Relaxed structures: amorphous SiO2/HfO2 with an oxide layer of 75% Dy and 25% Ho

Each slab has the added oxide between SiO2 below and HfO2 above. Learned potentials melted, quenched and relaxed it. DFT then relaxed only its middle, for up to 12 steps.

A slab (Dy6Hf24Ho2O108Si24), relaxed in r2SCAN:
164
Lattice="10.5 0 0 0 10.5 0 0 0 29" pbc="T T F"
O 8.038 7.598 5.228
O 1.297 8.131 5.313
O 9.515 9.741 5.25
O 1.614 5.299 5.43
O 1.598 0.231 5.478
O 8.597 4.931 5.613
O 2.584 2.646 5.727
O 6.602 9.758 5.707
Si 0.568 9.525 5.811
Si 8.099 9.102 5.857
O 4.185 0.449 6.188
O 0.085 3.268 6.225
Si 1.607 3.85 6.235
Si 8.619 6.443 6.191
Si 1.216 6.733 6.154
Si 2.69 1.112 6.31
O 10.165 6.702 6.593
Si 9.147 3.828 6.689
Si 5.559 10.349 6.846
O 7.977 2.748 6.855
O 0.426 9.484 7.437
O 2.138 6.81 7.489
O 8.351 9.051 7.469
O 6.371 1.012 7.593
O 7.773 6.522 7.564
O 2.039 4.202 7.753
O 2.243 1.185 7.88
O 9.152 0.88 8.055
Si 7.746 1.691 8.05
O 5.19 9.317 8.078
O 9.245 4.48 8.197
Si 9.56 9.828 8.225
Si 2.451 5.575 8.502
Si 8.066 5.465 8.745
O 4.051 5.562 8.747
O 6.657 4.666 8.824
Si 3.359 1.752 9.079
O 4.514 3.005 9.081
Si 5.134 4.551 9.389
O 7.415 2.173 9.568
O 3.994 0.382 9.696
Si 5.109 9.664 9.663
O 9.671 9.463 9.783
O 1.621 5.462 9.918
O 2.282 2.396 10.056
O 8.476 6.183 10.098
O 6.436 10.342 10.347
O 4.832 8.225 10.397
Si 6.84 1.359 10.853
O 5.189 5.389 10.851
O 0.287 0.954 11.114
Si 10.371 9.849 11.192
Si 5.422 6.975 11.305
Si 1.526 1.95 11.358
Si 1.038 5.117 11.397
O 6.993 7.291 11.626
O 1.026 8.863 11.618
O 5.628 1.95 11.734
O 9.989 5.279 11.714
Si 8.527 6.199 11.761
O 8.107 1.398 11.876
O 1.126 3.453 11.935
O 2.518 1.2 12.385
O 9.265 9.721 12.43
O 7.626 5.002 12.489
O 1.832 6.004 12.476
O 4.819 7.088 12.819
O 8.999 7.164 13.043
Si 8.544 0.499 13.129
Dy 0.719 7.898 13.498
Hf 5.44 2.14 13.722
O 4.096 3.48 13.794
Ho 3.532 5.583 13.779
Dy 6.798 7.631 13.844
Si 2.573 0.646 13.896
O 7.186 0.141 14.009
Dy 0.11 3.283 14.048
Si 7.559 4.588 14.044
O 9.674 1.149 14.08
O 7.148 3.053 14.093
O 2.039 9.688 14.228
O 4.066 0.771 14.512
O 1.655 1.673 14.807
O 9.018 4.646 14.786
O 6.585 5.641 14.838
O 1.692 4.433 14.901
O 2.377 7.125 14.957
O 5.356 8.856 15.476
O 0.02 8.898 15.587
O 7.88 8.358 15.674
Hf 0.062 0.479 15.945
Ho 3.208 2.933 15.909
O 5.42 2.421 15.998
O 3.964 5.183 16.004
Hf 6.877 10.027 15.955
Dy 3.216 8.929 16.11
O 10.178 2.638 16.234
Hf 1.992 5.757 16.492
O 10.457 6.046 16.686
Hf 9.385 7.787 16.837
O 8.858 0.136 16.889
Hf 9.334 4.28 16.855
Dy 5.819 5.426 17.105
O 1.552 0.163 17.29
O 7.425 3.691 17.512
O 2.141 4.004 17.55
O 7.914 6.374 17.496
O 2.51 7.354 17.577
O 6.451 0.3 17.747
Hf 5.739 2.177 17.907
O 3.809 1.771 18.164
O 3.883 9.419 18.304
O 4.949 3.998 18.632
O 5.365 7.055 18.608
O 8.999 8.478 18.633
O 9.788 4.043 18.776
Hf 2.58 0.268 19.021
Dy 8.212 0.05 19.141
Hf 3.031 3.745 19.313
Hf 7.308 7.344 19.252
Hf 3.392 7.603 19.327
Hf 8.065 3.824 19.521
O 7.155 2.04 19.726
O 2.505 5.649 19.769
O 1.928 2.086 19.895
O 1.959 9.017 19.908
O 6.864 9.138 19.946
O 7.139 5.487 19.951
O 3.157 0.314 21.527
O 8.408 0.314 21.531
O 3.155 3.814 21.529
O 8.407 3.814 21.533
O 3.158 7.314 21.526
O 8.409 7.313 21.531
O 0.629 0.314 21.719
O 5.88 0.314 21.723
O 0.627 3.815 21.724
O 5.877 3.812 21.723
O 0.628 7.315 21.723
O 5.881 7.313 21.722
Hf 1.743 2.065 22.01
Hf 6.995 2.064 22.015
Hf 1.743 5.565 22.01
Hf 6.994 5.562 22.014
Hf 1.745 9.064 22.008
Hf 6.995 9.063 22.013
Hf 4.407 0.312 23.113
Hf 9.66 0.312 23.114
Hf 4.406 3.811 23.114
Hf 9.658 3.813 23.117
Hf 4.408 7.313 23.11
Hf 9.658 7.314 23.116
O 0.305 2.062 23.537
O 3.112 2.066 23.485
O 5.554 2.063 23.54
O 8.364 2.066 23.49
O 0.305 5.564 23.538
O 3.111 5.568 23.484
O 5.552 5.562 23.535
O 8.362 5.565 23.489
O 0.306 9.064 23.536
O 3.113 9.067 23.483
O 5.554 9.062 23.536
O 8.363 9.066 23.488

A slab (Dy6Hf24Ho2O108Si24), relaxed in r2SCAN:
164
Lattice="10.5 0 0 0 10.5 0 0 0 29" pbc="T T F"
O 3.55 8.438 5.142
O 6.117 7.909 5.204
O 0.806 8.001 5.337
O 8.722 7.001 5.375
O 2.307 5.9 5.583
O 5.354 0.035 5.801
O 6.654 5.325 5.844
Si 2.321 7.546 5.764
Si 4.986 8.916 5.829
Si 7.18 6.887 5.934
O 6.625 2.439 6.206
Si 10.06 7.42 6.241
Si 6.469 0.862 6.726
O 7.717 10.283 6.67
O 0.992 3.598 6.777
Si 6.401 3.985 6.787
Si 1.484 5.181 6.832
O 0.138 6.085 7.001
O 9.618 8.591 7.292
O 4.889 4.062 7.357
O 7.299 7.582 7.42
O 2.421 7.739 7.379
O 4.834 8.659 7.435
Si 8.091 9.01 7.657
O 7.447 4.266 7.986
Si 1.266 2.675 8.112
O 2.571 5.163 8.058
O 0.709 1.144 8.225
Si 3.432 8.661 8.229
O 2.777 10.134 8.222
O 2.889 2.609 8.303
O 6.251 1.048 8.351
Si 3.678 4.028 8.423
Si 1.499 0.108 9.18
O 7.871 9.5 9.166
O 0.503 3.336 9.398
Si 7.57 4.87 9.494
O 0.601 9.27 9.495
Si 7.2 0.482 9.635
O 9.169 5.11 9.67
O 6.815 6.235 9.823
O 3.516 8.149 9.754
O 4.228 4.219 9.957
O 8.364 1.378 10.22
Si 0.121 4.699 10.243
O 6.842 3.731 10.459
O 1.444 5.527 10.502
O 1.547 0.862 10.603
O 6.305 10.204 10.823
O 4.981 1.832 10.867
Si 5.34 3.406 10.93
O 9.646 7.521 10.955
Dy 7.523 7.832 10.963
Si 0.147 8.737 10.954
Si 3.196 8.515 11.309
Dy 10.206 1.688 11.442
O 3.818 9.966 11.641
Si 5.124 0.447 11.734
O 10.194 4.014 11.693
O 1.583 8.476 11.768
O 9.778 9.912 11.786
Dy 3.152 5.35 11.927
O 3.783 7.32 12.169
O 4.929 3.997 12.363
O 7.21 7.107 12.908
Si 0.233 4.433 13.209
O 1.302 5.704 13.178
O 5.467 0.669 13.251
Si 9.448 10.005 13.462
O 0.994 3.096 13.619
O 9.647 1.083 13.668
O 7.973 9.42 13.815
O 9.429 4.869 14.009
O 0.068 9.023 14.046
Hf 1.284 7.526 14.108
Si 7.178 8.023 14.212
O 4.388 5.812 14.369
O 5.553 8.386 14.464
Dy 5.488 3.938 14.575
O 3.953 2.134 14.991
O 3.012 8.076 14.971
Ho 4.462 10.496 15.035
Si 4.475 7.243 15.117
Ho 0.319 2.282 15.566
O 7.768 7.315 15.551
O 0.394 6.819 15.655
O 7.282 4.325 15.756
Hf 8.999 5.563 15.827
O 1.213 0.475 16.125
O 2.145 3.53 16.31
Si 3.552 2.764 16.434
O 5.842 0.383 16.461
O 10.192 4.217 16.646
O 4.878 7.22 16.645
O 4.879 3.692 16.691
Dy 1.609 7.536 17.495
O 3.298 1.702 17.66
O 8.13 2.184 17.788
Hf 6.772 3.934 17.802
O 8.124 5.658 17.763
O 2.872 9.353 17.797
O 2.746 5.675 17.878
Dy 6.673 7.379 17.86
O 0.535 2.235 18.022
O 7.706 9.371 18.029
Hf 1.356 0.308 18.085
Hf 1.204 4.28 18.087
Hf 6.719 0.673 18.176
O 0.177 9.028 18.189
O 0.253 6.123 18.463
O 5.711 5.333 18.719
O 5.785 2.505 18.848
O 5.165 0.188 19.4
Hf 9.418 2.238 19.434
Hf 3.954 5.875 19.429
O 5.136 7.68 19.39
Hf 9.136 9.358 19.448
Hf 4.016 2.025 19.531
Hf 9.18 5.593 19.535
Hf 3.863 9.167 19.514
O 10.406 0.483 19.648
O 10.492 3.971 19.748
O 2.968 3.882 19.778
O 7.934 3.947 19.839
O 2.634 0.485 19.942
O 2.61 7.483 19.933
O 8.26 7.45 19.886
O 7.941 0.558 19.969
O 3.86 2.222 21.602
O 9.109 2.22 21.601
O 3.861 5.711 21.601
O 9.11 5.717 21.6
O 3.863 9.212 21.596
O 9.116 9.214 21.6
O 1.33 2.215 21.791
O 6.581 2.217 21.795
O 1.331 5.714 21.792
O 6.582 5.714 21.797
O 1.336 9.215 21.799
O 6.586 9.213 21.789
Hf 2.447 0.466 22.081
Hf 7.699 0.467 22.077
Hf 2.451 3.966 22.083
Hf 7.699 3.966 22.083
Hf 2.45 7.464 22.079
Hf 7.702 7.464 22.082
Hf 5.112 2.215 23.188
Hf 10.361 2.215 23.186
Hf 5.113 5.713 23.188
Hf 10.364 5.714 23.186
Hf 5.115 9.212 23.18
Hf 10.363 9.214 23.188
O 1.006 0.466 23.61
O 3.816 0.467 23.552
O 6.257 0.462 23.602
O 9.064 0.469 23.553
O 1.011 3.962 23.609
O 3.817 3.972 23.561
O 6.261 3.962 23.613
O 9.068 3.972 23.558
O 1.012 7.462 23.608
O 3.82 7.465 23.551
O 6.262 7.466 23.609
O 9.07 7.467 23.558

A slab (Dy6Hf24Ho2O108Si24), relaxed in r2SCAN:
164
Lattice="10.5 0 0 0 10.5 0 0 0 29" pbc="T T F"
O 10.174 3.996 5.137
O 0.719 6.55 5.205
O 10.313 9.225 5.298
O 7.575 3.194 5.439
O 9.475 1.37 5.528
O 2.319 4.42 5.516
O 6.128 1.006 5.615
Si 9.132 2.937 5.846
O 4.923 3.544 5.79
Si 0.816 5 5.769
Si 0.765 8.012 5.909
O 2.261 8.677 5.969
Si 6.217 2.586 6.116
O 4.152 6.164 6.058
Si 10.264 0.127 6.182
O 5.412 8.695 6.192
Si 3.755 4.588 6.288
O 3.888 0.28 6.368
O 1.303 0.606 6.398
Si 5.433 10.312 6.509
Si 2.505 10.096 6.771
Si 4.936 7.294 6.934
O 9.269 3.171 7.45
O 0.504 5.069 7.367
O 6.242 6.45 7.381
O 0.287 7.834 7.453
O 9.679 10.195 7.645
O 6.409 2.52 7.741
O 8.171 8.088 7.803
O 3.454 4.271 7.852
O 6.099 10.469 7.992
Si 9.75 4.507 8.235
O 4.032 7.667 8.238
Si 9.619 8.668 8.203
O 8.523 5.543 8.361
Si 7.463 6.754 8.374
O 2.544 9.824 8.363
Si 6.594 1.3 8.803
O 2.111 6.555 9.036
Si 2.718 8.179 9.002
Si 2.942 5.115 9.156
O 8.162 1.073 9.271
O 2.068 3.899 9.823
O 10.052 4.384 9.834
O 6.704 6.836 9.829
O 10.044 8.65 9.771
O 4.326 5.396 9.947
O 5.776 1.748 10.111
Si 9.002 1.323 10.642
O 10.495 2.032 10.551
Si 0.719 3.511 10.601
O 2.78 8.515 10.563
Si 5.5 6.154 10.751
Si 9.732 8.824 11.394
O 7.978 2.237 11.534
O 9.277 10.434 11.482
Si 6.367 1.626 11.637
O 6.314 5.105 11.653
O 4.718 7.215 11.73
O 8.763 7.629 11.772
Si 3.157 7.668 11.906
O 6.405 0.111 12.092
O 0.95 4.008 12.105
Dy 8.424 5.587 12.086
O 2.126 6.412 12.087
O 0.424 8.828 12.516
O 5.517 2.414 12.76
Si 1.909 5.063 13.027
O 2.967 8.703 13.143
O 3.368 4.643 13.507
Ho 5.56 4.319 13.706
Si 1.48 9.037 13.786
O 7.58 5.409 13.899
Dy 9.376 0.54 14.009
O 0.695 5.352 14.115
Dy 5.918 0.415 14.193
O 1.217 0.056 14.271
O 7.654 1.87 14.295
O 7.875 9.624 14.395
O 1.31 8.034 15.047
O 1.401 3.121 15.246
Si 0.459 4.399 15.445
O 4.236 0.703 15.675
O 9.4 3.914 15.849
O 6.294 4 15.816
O 6.267 7.603 15.815
Dy 2.121 1.255 16.034
Ho 7.63 5.808 16.039
O 9.491 0.95 16.095
O 9.116 7.588 16.14
Hf 7.745 2.327 16.207
Hf 7.623 9.014 16.269
O 6.721 0.421 16.361
O 0.704 5.414 16.739
Hf 0.461 7.689 16.807
O 0.947 9.684 17.353
Dy 4.744 7.551 17.466
Hf 5.043 0.551 17.698
O 6.257 2.347 17.741
O 3.468 5.77 17.733
O 3.554 2.11 17.823
O 0.877 2.252 17.842
O 3.617 9.495 17.792
O 8.801 5.519 17.916
O 8.799 9.492 17.939
Dy 4.928 4.09 18.019
O 6.222 6.024 18.038
O 6.236 9.03 18.042
O 8.788 2.374 18.059
Hf 10.089 0.575 18.155
Hf 10.104 4.019 18.186
O 1.239 7.45 18.724
Hf 2.329 9.367 19.327
Hf 2.299 2.26 19.438
O 1.103 4.287 19.422
Hf 2.421 5.869 19.415
O 6.258 0.59 19.521
Hf 7.347 2.307 19.546
Hf 7.587 5.682 19.486
Hf 7.551 9.446 19.516
O 1.047 0.469 19.609
O 6.337 4.03 19.715
O 3.526 0.565 19.927
O 8.827 0.59 19.931
O 3.561 4.02 19.883
O 3.564 7.602 19.906
O 8.3 7.562 19.939
O 8.906 4.038 19.958
O 2.373 2.322 21.59
O 7.624 2.324 21.595
O 2.364 5.808 21.593
O 7.614 5.808 21.595
O 2.371 9.312 21.592
O 7.623 9.312 21.593
O 4.898 2.317 21.787
O 10.147 2.314 21.785
O 4.89 5.816 21.794
O 10.141 5.81 21.789
O 4.893 9.313 21.788
O 10.148 9.309 21.781
Hf 3.783 0.566 22.076
Hf 9.034 0.561 22.075
Hf 3.777 4.065 22.08
Hf 9.024 4.061 22.08
Hf 3.777 7.563 22.08
Hf 9.029 7.559 22.077
Hf 1.115 2.313 23.172
Hf 6.366 2.316 23.177
Hf 1.11 5.809 23.177
Hf 6.361 5.814 23.18
Hf 1.114 9.309 23.172
Hf 6.364 9.313 23.174
O 2.405 0.565 23.541
O 7.657 0.566 23.541
O 2.402 7.561 23.547
O 7.654 7.561 23.546
O 5.217 0.565 23.603
O 10.466 0.559 23.6
O 2.401 4.062 23.551
O 5.21 4.064 23.609
O 7.651 4.064 23.556
O 10.46 4.06 23.606
O 5.212 7.568 23.61
O 10.462 7.562 23.605

A slab (Dy6Hf24Ho2O108Si24), relaxed in r2SCAN:
164
Lattice="10.5 0 0 0 10.5 0 0 0 29" pbc="T T F"
O 3.506 0.895 5.061
O 6.03 0.002 5.189
O 0.724 1.404 5.212
O 8.492 1.073 5.289
O 3.828 8.836 5.5
Si 4.524 10.298 5.724
Si 2.151 1.126 5.944
Si 7.138 0.727 6.134
Si 9.848 1.529 6.069
O 7.426 4.479 6.118
O 1.508 7.546 6.062
O 4.62 3.964 6.174
O 1.972 4.996 6.271
O 9.909 5.659 6.352
O 9.697 3.078 6.475
Si 2.565 8.672 6.545
O 6.497 2.115 6.705
Si 0.924 6.165 6.736
O 1.912 10.171 6.666
O 2.488 2.455 6.84
Si 6.124 3.7 6.777
Si 3.104 3.962 6.841
Si 8.919 4.444 6.824
O 7.571 10.186 7.318
O 4.598 0.019 7.362
O 9.974 0.565 7.382
O 3.237 8.404 8.019
Si 8.942 10.105 8.2
O 6.092 4.233 8.32
O 3.309 4.565 8.306
O 0.801 6.593 8.305
O 8.658 4.427 8.442
O 9.435 8.549 8.434
Si 4.135 9.627 8.647
Si 10.492 7.635 9.216
Si 7.32 4.517 9.339
O 5.317 8.826 9.435
O 8.803 0.339 9.62
O 3.388 0.081 9.742
Si 3.704 4.375 9.877
O 1.042 8.685 9.857
O 4.399 2.898 9.994
O 6.308 1.001 10.228
O 7.226 5.892 10.169
O 9.8 6.734 10.384
O 7.062 3.387 10.517
O 4.767 5.435 10.458
Si 5.733 2.411 10.74
Si 7.739 0.359 10.834
O 2.471 4.588 10.929
Si 5.792 8.862 10.987
O 7.334 9.303 11.068
Si 6.056 5.887 11.332
Si 3.431 0.118 11.382
O 2.52 7.199 11.427
Si 1.562 8.495 11.366
O 5.746 7.436 11.772
O 4.773 9.808 11.799
Si 10.003 6.759 11.978
O 2.183 9.806 11.969
O 8.246 1.107 12.12
O 3.286 1.522 12.141
Si 2.261 5.722 12.093
O 0.222 8.242 12.255
O 5.531 2.434 12.369
O 0.664 5.722 12.485
O 6.405 5.163 12.698
Ho 7.691 3.009 12.987
O 8.869 6.794 13.072
Si 4.284 1.911 13.41
O 9.323 4.117 13.377
O 3.088 5.65 13.462
O 7.382 8.968 14.057
O 4.647 0.575 14.212
Ho 6.325 7.145 14.153
Dy 9.594 8.833 14.222
O 3.752 3.076 14.369
Hf 9.728 5.462 14.681
O 7.084 2.345 14.917
O 1.169 9.658 15.065
Dy 6.782 0.144 15.336
Hf 3.234 4.824 15.261
O 1.117 4.372 15.415
O 7.833 6.15 15.405
O 10.223 7.235 15.529
O 4.949 8.211 15.491
Dy 3.455 9.851 15.74
O 0.058 1.906 15.8
O 5.127 5.347 15.76
O 8.89 9.962 16.002
Dy 7.022 4.19 16.18
O 9.285 4.216 16.286
Si 0.185 3.38 16.359
Hf 0.23 0.064 16.554
O 5.18 0.482 16.819
O 2.776 6.081 16.854
O 2.215 0.537 17.144
Dy 8.741 7.269 17.303
Dy 5.063 7.016 17.406
O 6.869 8.404 17.847
O 0.671 3.351 17.928
O 0.249 8.686 17.886
O 6.616 3.184 18.007
O 3.3 8.418 17.982
O 3.521 3.053 18.136
O 7.339 5.709 18.075
Hf 1.615 7.063 18.184
Hf 5.312 1.683 18.354
O 10.404 0.775 18.542
O 10.267 6.084 18.462
Hf 1.936 1.668 18.741
O 6.779 0.64 19.206
O 3.856 0.784 19.349
O 5.01 5.607 19.262
Hf 6.855 4.449 19.531
Hf 0.122 4.47 19.599
O 1.985 5.628 19.56
Hf 6.921 9.299 19.61
Hf 3.57 4.353 19.688
Hf 0.057 9.653 19.69
Hf 3.342 9.451 19.754
O 8.764 3.775 20.028
O 1.637 8.237 20.1
O 8.773 8.631 20.103
O 1.706 0.23 20.154
O 5.253 3.147 20.214
O 1.703 3.152 20.23
O 5.144 8.537 20.183
O 3.458 4.372 21.832
O 6.962 4.371 21.828
O 10.472 4.372 21.832
O 3.466 9.621 21.84
O 6.97 9.622 21.841
O 10.471 9.623 21.835
O 3.469 1.845 22.032
O 6.973 1.846 22.029
O 10.472 1.845 22.034
O 3.465 7.096 22.033
O 6.967 7.096 22.024
O 10.466 7.097 22.027
Hf 1.72 2.963 22.32
Hf 5.219 2.962 22.314
Hf 8.723 2.96 22.316
Hf 1.715 8.213 22.32
Hf 5.217 8.213 22.323
Hf 8.717 8.213 22.319
Hf 3.471 0.376 23.423
Hf 6.972 0.378 23.423
Hf 10.472 0.374 23.424
Hf 3.463 5.623 23.417
Hf 6.964 5.626 23.412
Hf 10.465 5.627 23.417
O 5.223 1.525 23.843
O 8.721 1.526 23.85
O 1.716 4.333 23.794
O 5.213 4.332 23.782
O 8.716 4.335 23.784
O 1.712 6.776 23.847
O 5.217 6.773 23.845
O 8.713 6.775 23.844
O 1.718 9.582 23.795
O 5.22 9.583 23.796
O 8.725 9.583 23.793
O 1.722 1.525 23.85

A slab (Dy6Hf24Ho2O108Si24), relaxed in r2SCAN:
164
Lattice="10.5 0 0 0 10.5 0 0 0 29" pbc="T T F"
O 4.682 3.587 5.111
O 3.889 1.062 5.195
O 7.399 4.626 5.223
O 5.248 6.187 5.189
O 4.439 8.883 5.285
O 2.062 2.992 5.548
O 0.279 1.008 5.628
Si 5.783 4.693 5.606
Si 3.622 2.554 5.834
O 9.86 3.636 5.799
O 8.658 9.953 5.884
O 9.553 6.292 5.957
Si 5.192 7.603 5.983
Si 4.602 10.347 5.992
Si 0.587 2.57 6.12
Si 8.778 4.847 6.123
O 6.201 0.14 6.16
O 6.732 8.081 6.26
O 0.325 8.695 6.395
Si 10.162 10.208 6.425
Si 7.301 9.563 6.663
Si 10.303 7.266 7.048
O 5.727 4.439 7.199
O 4.367 7.405 7.354
O 3.867 2.398 7.454
O 4.069 10.345 7.538
O 0.714 2.523 7.735
O 8.222 4.952 7.67
O 1.017 6.368 7.665
O 10.142 0.188 7.979
O 9.318 7.638 8.293
O 7.586 9.566 8.265
Si 6.739 4.906 8.356
Si 4.22 1.172 8.48
Si 10.347 1.604 8.746
O 8.813 2.112 8.785
Si 4.479 6.776 8.827
O 5.961 6.13 9.032
O 3.107 5.898 9.137
Si 1.499 6.225 9.221
Si 8.663 8.782 9.205
O 5.612 1.097 9.265
O 6.873 3.724 9.505
O 3.074 1.326 9.597
O 0.459 5.145 9.884
Si 7.994 2.686 10.047
O 4.474 7.962 9.954
O 1.282 7.598 10.079
O 0.516 1.538 10.176
O 7.65 8.226 10.29
O 9.835 9.377 10.265
Si 1.997 1.156 10.775
O 8.413 5.84 10.79
Si 5.864 0.889 10.878
O 7.479 1.381 10.949
O 9.125 3.421 10.936
Si 0.787 8.87 10.932
O 1.907 10.029 10.923
Si 9.747 4.919 10.973
O 5.86 9.81 11.302
Si 5.058 8.357 11.43
Si 7.675 7.128 11.476
O 4.991 1.795 11.796
O 6.1 7.153 11.884
O 2.158 1.992 12.111
O 10.397 5.013 12.426
O 3.899 8.491 12.528
O 0.587 8.668 12.537
Dy 8.627 10.088 12.464
O 8.623 7.668 12.628
O 9.9 1.179 13.348
Ho 0.799 3.215 13.36
Ho 4.147 2.174 13.707
O 2.871 4.126 13.684
Hf 2.375 8.923 13.71
O 2.051 6.837 13.913
Dy 10.079 6.636 13.991
O 7.442 9.785 14.036
O 3.105 0.276 14.182
Si 2.442 5.403 14.627
O 5.957 1.951 14.766
Si 10.083 1.074 14.989
O 0.89 4.948 14.973
O 8.664 5.274 15.187
O 0.637 10.368 15.284
O 0.264 2.496 15.408
O 9.436 8.094 15.436
O 8.646 0.96 15.712
O 2.538 8.693 15.704
O 3.521 5.546 15.846
Hf 7.813 9.315 15.889
O 6.461 7.737 16.025
O 3.347 2.377 16.112
Hf 2.583 0.445 16.191
O 6.132 4.111 16.242
Hf 6.958 2.031 16.395
Hf 7.111 5.84 16.372
Dy 10.057 4.398 16.697
Dy 4.271 7.904 16.925
Dy 0.457 8.41 17.015
O 6.641 0.127 17.078
Hf 4.215 3.899 17.076
O 4.129 10.201 17.159
O 0.749 6.129 17.482
O 9.057 9.518 17.579
O 8.527 5.886 17.74
O 8.33 3.071 17.752
O 1.473 10.367 17.782
O 5.431 6.012 17.858
O 5.599 2.352 18.222
O 2.779 4.33 18.315
O 2.491 7.9 18.552
Hf 5.383 0.102 18.727
O 5.311 8.582 18.789
Hf 1.971 5.931 19.114
O 10.363 8.07 19.311
Hf 9.079 6.492 19.534
Hf 1.96 9.626 19.549
Hf 8.918 9.631 19.518
Dy 7.282 3.021 19.583
Hf 5.702 6.835 19.668
O 7.686 7.936 19.739
O 3.671 0.119 19.939
O 7.263 0.472 19.873
O 7.249 5.344 20.045
O 0.188 0.05 20.087
O 0.241 5.424 20.067
O 3.867 6.078 20.092
O 2.014 4.024 21.697
O 5.513 4.024 21.696
O 9.008 4.026 21.699
O 2.024 9.274 21.693
O 5.525 9.274 21.698
O 9.019 9.276 21.694
O 2.017 1.304 21.887
O 5.518 1.302 21.894
O 9.017 1.306 21.89
O 2.018 6.553 21.891
O 5.52 6.553 21.893
O 9.019 6.554 21.892
Hf 0.267 0.191 22.173
Hf 3.767 0.19 22.177
Hf 7.268 0.189 22.18
Hf 0.267 5.44 22.18
Hf 3.768 5.44 22.178
Hf 7.267 5.439 22.181
Hf 2.014 2.775 23.28
Hf 5.514 2.777 23.282
Hf 9.014 2.776 23.284
Hf 2.021 8.027 23.279
Hf 5.522 8.027 23.283
Hf 9.021 8.027 23.28
O 0.27 9.323 23.646
O 0.266 1.628 23.704
O 3.762 1.632 23.703
O 7.266 1.629 23.708
O 0.26 4.071 23.653
O 3.763 4.074 23.654
O 7.257 4.071 23.657
O 0.271 6.881 23.707
O 3.769 6.883 23.703
O 7.271 6.879 23.708
O 3.772 9.325 23.654
O 7.273 9.323 23.656

A slab (Dy6Hf24Ho2O108Si24), relaxed in r2SCAN:
164
Lattice="10.5 0 0 0 10.5 0 0 0 29" pbc="T T F"
O 6.951 3.549 5.111
O 6.337 0.711 5.181
O 8.089 6.135 5.437
O 4.456 2.57 5.482
O 9.718 8.455 5.494
Si 6.037 2.273 5.622
O 1.895 8.942 5.645
O 7.079 8.586 5.663
O 0.237 0.528 5.788
Si 8.378 7.651 6.029
O 2.039 2.406 6.118
Si 7.242 4.876 6.083
Si 0.393 9.435 6.087
Si 6.135 9.835 6.102
O 3.613 6.975 6.173
O 4.548 9.423 6.152
O 5.799 5.492 6.477
Si 3.227 8.515 6.5
O 9.952 2.892 6.609
Si 0.662 1.818 6.694
Si 3.451 2.865 6.737
O 3.433 4.455 7.019
Si 4.321 5.8 7.043
O 6.229 2.314 7.22
O 8.01 4.345 7.428
O 8.595 7.397 7.616
O 6.647 10.227 7.6
O 0.296 9.447 7.7
Si 8.977 3.139 7.892
O 2.76 8.645 8.074
Si 6.831 1.205 8.221
O 3.767 2.085 8.155
O 0.946 1.65 8.305
O 8.358 1.677 8.323
O 4.397 6.359 8.54
Si 1.286 8.733 8.762
O 0.512 7.299 8.938
Si 9.346 7.429 9.081
O 9.854 3.497 9.219
Si 4.556 2.295 9.544
Si 0.78 2.76 9.5
O 6.004 1.456 9.62
O 1.863 4.011 9.567
O 4.87 3.87 9.69
O 9.061 8.86 9.768
Si 4.781 5.498 9.871
O 8.707 6.339 10.115
O 1.044 9.668 10.074
O 6.181 5.91 10.466
O 3.713 1.606 10.726
O 3.505 5.827 10.805
Si 10.013 9.716 10.793
O 1.063 2.009 10.915
Si 2.267 4.813 10.939
O 9.142 0.524 11.109
Si 7.54 6.28 11.259
O 1.006 5.563 11.578
Si 2.485 2.064 11.71
O 2.831 3.655 11.963
O 7.237 7.691 11.953
Dy 7.308 0.968 12.14
O 10.331 8.823 12.104
O 7.811 5.18 12.411
O 5.432 9.668 12.464
Si 6.582 8.695 13.049
O 2.581 1.435 13.149
Si 0.712 5.466 13.175
O 7.887 2.674 13.325
O 10.048 4.37 13.416
O 7.758 9.811 13.372
Si 0.518 8.551 13.521
Si 8.437 4.188 13.572
O 0.307 6.918 13.793
O 2.03 9.05 13.799
O 1.988 5.034 14.029
Dy 3.907 10.411 13.982
O 5.235 1.655 14.242
Dy 3.651 3.432 14.41
O 6.291 7.993 14.486
O 10.206 9.249 14.728
O 8.03 4.495 15.111
O 5.407 4.331 15.156
Dy 8.174 9.312 15.478
Ho 6.739 2.553 15.55
Dy 6.521 6.106 15.864
O 3.173 0.294 16.026
Dy 1.431 5.738 16.117
Ho 1.453 9.473 16.087
O 8.127 0.848 16.16
O 2.785 4.047 16.247
O 8.439 7.324 16.201
O 2.452 7.586 16.322
O 5.025 6.236 17.584
O 10.071 9.44 17.606
O 4.811 2.29 17.676
O 10.234 5.664 17.731
O 7.424 2.659 17.839
O 9.964 2.403 17.94
O 4.771 9.294 17.852
O 7.556 9.292 17.931
O 7.569 5.733 17.968
Hf 3.593 0.575 18.107
Hf 8.762 0.691 18.1
O 2.253 2.208 18.052
Hf 3.442 3.866 18.131
O 2.43 5.751 18.129
Hf 8.783 7.57 18.143
O 2.246 9.418 18.11
Hf 3.551 7.626 18.18
Hf 8.873 4.107 18.385
Hf 6.131 2.391 19.398
Hf 6.113 5.91 19.428
Hf 6.12 9.339 19.415
Hf 0.877 2.28 19.508
O 5.022 4.166 19.462
Hf 0.956 5.82 19.511
O 10.296 7.572 19.526
Hf 0.845 9.374 19.517
O 10.223 0.549 19.646
O 5.034 0.621 19.606
O 4.992 7.601 19.75
O 7.535 0.699 19.772
O 10.262 4.12 19.824
O 2.28 0.58 19.948
O 2.28 4.005 19.902
O 2.291 7.58 19.902
O 7.54 7.558 19.853
O 7.549 4.081 19.958
O 1.134 2.341 21.573
O 6.383 2.341 21.58
O 1.134 5.842 21.574
O 6.383 5.841 21.58
O 1.135 9.341 21.575
O 6.384 9.34 21.579
O 3.661 2.336 21.775
O 8.909 2.336 21.775
O 3.661 5.837 21.773
O 8.91 5.837 21.774
O 3.662 9.336 21.771
O 8.912 9.335 21.775
Hf 2.549 0.586 22.059
Hf 7.798 0.585 22.064
Hf 2.549 4.086 22.058
Hf 7.797 4.087 22.064
Hf 2.549 7.586 22.057
Hf 7.798 7.586 22.064
Hf 5.134 2.335 23.164
Hf 10.386 2.336 23.159
Hf 5.133 5.836 23.164
Hf 10.385 5.836 23.16
Hf 5.133 9.335 23.163
Hf 10.386 9.334 23.161
O 1.181 0.59 23.531
O 6.429 0.588 23.536
O 1.181 4.088 23.53
O 6.43 4.088 23.538
O 1.182 7.589 23.532
O 6.429 7.589 23.538
O 3.989 0.586 23.586
O 9.241 0.586 23.587
O 3.988 4.087 23.586
O 9.241 4.087 23.586
O 3.988 7.586 23.585
O 9.24 7.585 23.588
